Relaxed structures from a DFT study of Mo(NH2)(HF)F2 adsorbed on Mo/N-terminated β-Mo2N(001)

They can include metastable forms and reference structures, such as a clean host or a free molecule. Learned potentials proposed many of the starting structures, and made any amorphous part.

A slab (F3H3Mo73N37), relaxed in rev-vdW-DF2 with the first 72 atoms held:
116
Lattice="12.0037 0 0 -3.0009 9.0027 0 0 0 27.5" pbc="T T F"
Mo 1.511 1.5 6
Mo 7.512 1.5 6
Mo -1.49 4.501 6
Mo 4.511 4.501 6
Mo 1.51 7.502 6
Mo 7.512 7.502 6
N 0.01 0 6.094
N 6.012 0 6.094
N 3.011 3.001 6.094
N 9.013 3.001 6.094
N 0.01 6.002 6.094
N 6.012 6.002 6.094
Mo 4.511 1.5 6.189
Mo 10.513 1.5 6.189
Mo 1.511 4.501 6.189
Mo 7.512 4.501 6.189
Mo -1.49 7.502 6.189
Mo 4.511 7.502 6.189
Mo 3.011 0 7.997
Mo 9.013 0 7.997
Mo 0.01 3.001 7.997
Mo 6.012 3.001 7.997
Mo 3.011 6.002 7.997
Mo 9.013 6.002 7.997
N 1.511 1.5 8.091
N 7.512 1.5 8.091
N -1.49 4.501 8.091
N 4.511 4.501 8.091
N 1.51 7.502 8.091
N 7.512 7.502 8.091
Mo 0.01 0 8.185
Mo 6.012 0 8.185
Mo 3.011 3.001 8.185
Mo 9.013 3.001 8.185
Mo 0.01 6.002 8.185
Mo 6.012 6.002 8.185
Mo 4.511 1.5 9.993
Mo 10.513 1.5 9.993
Mo 1.511 4.501 9.993
Mo 7.512 4.501 9.993
Mo -1.49 7.502 9.993
Mo 4.511 7.502 9.993
N 3.011 0 10.088
N 9.013 0 10.088
N 0.01 3.001 10.088
N 6.012 3.001 10.088
N 3.011 6.002 10.088
N 9.013 6.002 10.088
Mo 1.511 1.5 10.182
Mo 7.512 1.5 10.182
Mo -1.49 4.501 10.182
Mo 4.511 4.501 10.182
Mo 1.51 7.502 10.182
Mo 7.512 7.502 10.182
Mo 0.01 0 11.99
Mo 6.012 0 11.99
Mo 3.011 3.001 11.99
Mo 9.013 3.001 11.99
Mo 0.01 6.002 11.99
Mo 6.012 6.002 11.99
N 4.511 1.5 12.084
N 10.513 1.5 12.084
N 1.511 4.501 12.084
N 7.512 4.501 12.084
N -1.49 7.502 12.084
N 4.511 7.502 12.084
Mo 3.011 0 12.178
Mo 9.013 0 12.178
Mo 0.01 3.001 12.178
Mo 6.012 3.001 12.178
Mo 3.011 6.002 12.178
Mo 9.013 6.002 12.178
N 3.017 2.998 14.033
N 0.005 6.011 14.025
N 3.026 8.989 14.048
N 0.001 0.021 14.057
N 9.018 3.004 14.062
Mo 4.523 4.473 14.079
N 6.015 5.999 14.053
Mo 1.479 7.513 14.075
Mo 1.52 1.53 14.162
Mo 4.519 1.473 14.25
Mo 7.53 1.483 14.164
Mo -1.469 4.516 14.16
Mo 1.504 4.501 14.243
Mo 4.558 7.535 14.246
Mo 7.491 7.514 14.162
Mo 10.487 1.483 14.264
Mo 7.507 4.491 14.264
Mo -1.489 7.538 14.253
Mo 6.025 0.033 16.045
Mo 6.019 3.002 15.969
Mo 8.996 5.996 15.972
Mo -2.985 8.957 16.046
Mo 0.018 9.001 15.97
Mo 6.007 8.995 15.988
Mo 0.045 3.043 16.114
Mo 2.97 3.014 16.083
Mo 8.971 2.997 16.055
Mo 0.029 5.969 16.083
Mo 6.053 6.017 16.055
N 4.585 4.484 16.212
Mo 2.943 5.921 16.199
N 1.513 7.558 16.218
N 1.512 1.447 16.299
N 10.449 4.519 16.287
N 7.527 1.49 16.361
N 7.511 7.518 16.359
Mo 1.705 4.705 17.864
N 0.16 3.143 18.218
F 3.052 3.152 18.242
F 0.185 6.018 18.201
H 0.486 2.29 18.684
H -0.674 3.493 18.7
H 3.128 3.994 19.801
F 2.582 4.716 20.111

A slab (F3H3Mo73N37), relaxed in rev-vdW-DF2 with the first 72 atoms held:
116
Lattice="12.0037 0 0 -3.0009 9.0027 0 0 0 27.5" pbc="T T F"
Mo 1.511 1.5 6
Mo 7.512 1.5 6
Mo -1.49 4.501 6
Mo 4.511 4.501 6
Mo 1.51 7.502 6
Mo 7.512 7.502 6
N 0.01 0 6.094
N 6.012 0 6.094
N 3.011 3.001 6.094
N 9.013 3.001 6.094
N 0.01 6.002 6.094
N 6.012 6.002 6.094
Mo 4.511 1.5 6.189
Mo 10.513 1.5 6.189
Mo 1.511 4.501 6.189
Mo 7.512 4.501 6.189
Mo -1.49 7.502 6.189
Mo 4.511 7.502 6.189
Mo 3.011 0 7.997
Mo 9.013 0 7.997
Mo 0.01 3.001 7.997
Mo 6.012 3.001 7.997
Mo 3.011 6.002 7.997
Mo 9.013 6.002 7.997
N 1.511 1.5 8.091
N 7.512 1.5 8.091
N -1.49 4.501 8.091
N 4.511 4.501 8.091
N 1.51 7.502 8.091
N 7.512 7.502 8.091
Mo 0.01 0 8.185
Mo 6.012 0 8.185
Mo 3.011 3.001 8.185
Mo 9.013 3.001 8.185
Mo 0.01 6.002 8.185
Mo 6.012 6.002 8.185
Mo 4.511 1.5 9.993
Mo 10.513 1.5 9.993
Mo 1.511 4.501 9.993
Mo 7.512 4.501 9.993
Mo -1.49 7.502 9.993
Mo 4.511 7.502 9.993
N 3.011 0 10.088
N 9.013 0 10.088
N 0.01 3.001 10.088
N 6.012 3.001 10.088
N 3.011 6.002 10.088
N 9.013 6.002 10.088
Mo 1.511 1.5 10.182
Mo 7.512 1.5 10.182
Mo -1.49 4.501 10.182
Mo 4.511 4.501 10.182
Mo 1.51 7.502 10.182
Mo 7.512 7.502 10.182
Mo 0.01 0 11.99
Mo 6.012 0 11.99
Mo 3.011 3.001 11.99
Mo 9.013 3.001 11.99
Mo 0.01 6.002 11.99
Mo 6.012 6.002 11.99
N 4.511 1.5 12.084
N 10.513 1.5 12.084
N 1.511 4.501 12.084
N 7.512 4.501 12.084
N -1.49 7.502 12.084
N 4.511 7.502 12.084
Mo 3.011 0 12.178
Mo 9.013 0 12.178
Mo 0.01 3.001 12.178
Mo 6.012 3.001 12.178
Mo 3.011 6.002 12.178
Mo 9.013 6.002 12.178
N 5.995 0.013 14.046
N 9.012 2.992 14.025
N 6.012 6.002 14.016
Mo 7.544 1.478 14.057
N 3.012 3.005 14.053
Mo 4.493 4.539 14.056
N 0 6.002 14.065
N -2.979 8.985 14.063
Mo 4.443 1.444 14.234
Mo 1.531 1.491 14.168
Mo 10.471 4.502 14.171
Mo 1.488 7.526 14.162
Mo 7.507 7.452 14.179
Mo 10.511 1.469 14.254
Mo 1.523 4.518 14.259
Mo 7.539 4.524 14.262
Mo -1.477 7.511 14.274
Mo 4.513 7.526 14.25
Mo 3.02 0.016 15.986
Mo 9.006 0.021 15.963
Mo 0.035 3.011 15.964
Mo 3.005 6.005 15.959
Mo 2.997 8.953 16.04
Mo -0.005 0.046 16.05
Mo 2.956 2.979 16.054
Mo 9.03 3.04 16.09
Mo 0.065 5.988 16.055
Mo 6.072 6.007 16.117
Mo 9.004 5.989 16.131
N 7.505 1.452 16.19
Mo 6.087 3.086 16.221
N 4.436 4.521 16.174
N -1.422 4.494 16.293
N 7.513 7.57 16.316
N 1.504 1.481 16.368
N 1.49 7.51 16.361
Mo 7.276 4.241 17.855
F 8.836 2.95 18.177
N 5.928 5.787 18.234
F 9.331 6.307 18.197
H 4.984 5.54 18.554
H 6.297 6.526 18.841
H 8.798 5.663 19.283
F 8.225 5.096 19.906

A slab (F3H3Mo73N37), relaxed in rev-vdW-DF2 with the first 72 atoms held:
116
Lattice="12.0037 0 0 -3.0009 9.0027 0 0 0 27.5" pbc="T T F"
Mo 1.511 1.5 6
Mo 7.512 1.5 6
Mo -1.49 4.501 6
Mo 4.511 4.501 6
Mo 1.51 7.502 6
Mo 7.512 7.502 6
N 0.01 0 6.094
N 6.012 0 6.094
N 3.011 3.001 6.094
N 9.013 3.001 6.094
N 0.01 6.002 6.094
N 6.012 6.002 6.094
Mo 4.511 1.5 6.189
Mo 10.513 1.5 6.189
Mo 1.511 4.501 6.189
Mo 7.512 4.501 6.189
Mo -1.49 7.502 6.189
Mo 4.511 7.502 6.189
Mo 3.011 0 7.997
Mo 9.013 0 7.997
Mo 0.01 3.001 7.997
Mo 6.012 3.001 7.997
Mo 3.011 6.002 7.997
Mo 9.013 6.002 7.997
N 1.511 1.5 8.091
N 7.512 1.5 8.091
N -1.49 4.501 8.091
N 4.511 4.501 8.091
N 1.51 7.502 8.091
N 7.512 7.502 8.091
Mo 0.01 0 8.185
Mo 6.012 0 8.185
Mo 3.011 3.001 8.185
Mo 9.013 3.001 8.185
Mo 0.01 6.002 8.185
Mo 6.012 6.002 8.185
Mo 4.511 1.5 9.993
Mo 10.513 1.5 9.993
Mo 1.511 4.501 9.993
Mo 7.512 4.501 9.993
Mo -1.49 7.502 9.993
Mo 4.511 7.502 9.993
N 3.011 0 10.088
N 9.013 0 10.088
N 0.01 3.001 10.088
N 6.012 3.001 10.088
N 3.011 6.002 10.088
N 9.013 6.002 10.088
Mo 1.511 1.5 10.182
Mo 7.512 1.5 10.182
Mo -1.49 4.501 10.182
Mo 4.511 4.501 10.182
Mo 1.51 7.502 10.182
Mo 7.512 7.502 10.182
Mo 0.01 0 11.99
Mo 6.012 0 11.99
Mo 3.011 3.001 11.99
Mo 9.013 3.001 11.99
Mo 0.01 6.002 11.99
Mo 6.012 6.002 11.99
N 4.511 1.5 12.084
N 10.513 1.5 12.084
N 1.511 4.501 12.084
N 7.512 4.501 12.084
N -1.49 7.502 12.084
N 4.511 7.502 12.084
Mo 3.011 0 12.178
Mo 9.013 0 12.178
Mo 0.01 3.001 12.178
Mo 6.012 3.001 12.178
Mo 3.011 6.002 12.178
Mo 9.013 6.002 12.178
N 2.999 3.013 14.042
N 9.025 2.981 14.045
N 0.011 6.003 14.05
N 6.019 5.994 14.04
N -2.991 9.001 14.046
N 6.009 0.001 14.051
Mo 7.493 1.486 14.142
Mo -1.474 4.487 14.149
Mo 4.533 4.517 14.143
Mo 1.517 7.528 14.134
Mo 7.5 7.476 14.144
Mo 1.505 1.506 14.153
Mo 10.564 1.541 14.245
Mo 1.465 4.465 14.249
Mo 7.506 4.489 14.244
Mo 4.511 1.515 14.258
Mo -1.489 7.506 14.252
Mo 4.507 7.488 14.267
Mo 0.053 0.014 16.039
Mo 9.025 0.011 16.023
Mo 0.01 2.994 15.975
Mo 3.011 2.968 16.03
Mo 6.014 3.005 15.969
Mo 9.005 3.066 16.03
Mo -0.046 5.997 16.041
Mo 2.979 5.988 15.999
Mo 9.03 6.01 15.979
Mo 0 8.985 15.968
Mo 5.924 6.105 16.229
N 1.458 7.505 16.245
Mo 3.082 8.957 16.155
N 1.516 1.51 16.343
N 7.529 1.558 16.259
N 4.519 4.44 16.272
N -1.48 4.487 16.344
N 7.605 7.483 16.271
Mo 4.615 7.365 17.791
F 6.003 0.069 18.204
F 3.086 6.014 18.155
N 5.969 8.878 18.158
H 8.565 0.694 18.628
H 6.869 8.641 18.586
H 3.72 6.208 19.86
F 4.447 6.777 20.102

A slab (F3H3Mo73N37), relaxed in rev-vdW-DF2 with the first 72 atoms held:
116
Lattice="12.0037 0 0 -3.0009 9.0027 0 0 0 27.5" pbc="T T F"
Mo 1.511 1.5 6
Mo 7.512 1.5 6
Mo -1.49 4.501 6
Mo 4.511 4.501 6
Mo 1.51 7.502 6
Mo 7.512 7.502 6
N 0.01 0 6.094
N 6.012 0 6.094
N 3.011 3.001 6.094
N 9.013 3.001 6.094
N 0.01 6.002 6.094
N 6.012 6.002 6.094
Mo 4.511 1.5 6.189
Mo 10.513 1.5 6.189
Mo 1.511 4.501 6.189
Mo 7.512 4.501 6.189
Mo -1.49 7.502 6.189
Mo 4.511 7.502 6.189
Mo 3.011 0 7.997
Mo 9.013 0 7.997
Mo 0.01 3.001 7.997
Mo 6.012 3.001 7.997
Mo 3.011 6.002 7.997
Mo 9.013 6.002 7.997
N 1.511 1.5 8.091
N 7.512 1.5 8.091
N -1.49 4.501 8.091
N 4.511 4.501 8.091
N 1.51 7.502 8.091
N 7.512 7.502 8.091
Mo 0.01 0 8.185
Mo 6.012 0 8.185
Mo 3.011 3.001 8.185
Mo 9.013 3.001 8.185
Mo 0.01 6.002 8.185
Mo 6.012 6.002 8.185
Mo 4.511 1.5 9.993
Mo 10.513 1.5 9.993
Mo 1.511 4.501 9.993
Mo 7.512 4.501 9.993
Mo -1.49 7.502 9.993
Mo 4.511 7.502 9.993
N 3.011 0 10.088
N 9.013 0 10.088
N 0.01 3.001 10.088
N 6.012 3.001 10.088
N 3.011 6.002 10.088
N 9.013 6.002 10.088
Mo 1.511 1.5 10.182
Mo 7.512 1.5 10.182
Mo -1.49 4.501 10.182
Mo 4.511 4.501 10.182
Mo 1.51 7.502 10.182
Mo 7.512 7.502 10.182
Mo 0.01 0 11.99
Mo 6.012 0 11.99
Mo 3.011 3.001 11.99
Mo 9.013 3.001 11.99
Mo 0.01 6.002 11.99
Mo 6.012 6.002 11.99
N 4.511 1.5 12.084
N 10.513 1.5 12.084
N 1.511 4.501 12.084
N 7.512 4.501 12.084
N -1.49 7.502 12.084
N 4.511 7.502 12.084
Mo 3.011 0 12.178
Mo 9.013 0 12.178
Mo 0.01 3.001 12.178
Mo 6.012 3.001 12.178
Mo 3.011 6.002 12.178
Mo 9.013 6.002 12.178
N 9.013 3 14.009
N 5.996 6.014 14.048
N -2.99 8.994 14.026
N 6.014 0.004 14.055
Mo 7.497 1.543 14.074
N 3.004 2.999 14.064
N 0.023 5.984 14.06
Mo 7.544 7.485 14.072
Mo 1.481 1.495 14.159
Mo 4.488 4.522 14.164
Mo 7.51 4.524 14.249
Mo 10.504 4.459 14.162
Mo 4.445 7.448 14.234
Mo 1.53 7.49 14.167
Mo 4.523 1.511 14.26
Mo 10.542 1.527 14.261
Mo 1.523 4.506 14.274
Mo -1.492 7.465 14.253
Mo 3.034 0.008 15.964
Mo 5.995 3.006 15.967
Mo 0.001 6.044 16.049
Mo 3.02 6.017 15.988
Mo 6.004 5.96 16.043
Mo 9.007 6.014 15.965
Mo 0.031 0.015 16.078
Mo -0.024 2.965 16.115
Mo 3.062 2.989 16.055
Mo 9.044 2.997 16.111
Mo 2.966 8.984 16.057
Mo 9.098 0.096 16.243
N 7.43 1.521 16.202
N 7.507 7.447 16.217
N 1.574 1.487 16.283
N -1.493 4.557 16.295
N 4.491 4.513 16.361
N 1.506 7.486 16.365
Mo 10.308 1.257 17.85
N 8.998 2.827 18.244
F -0.072 2.933 18.164
F 8.886 8.928 18.235
H 8.078 2.621 18.648
H 9.433 3.6 18.761
H 8.103 8.927 19.78
F 10.344 0.426 20.082
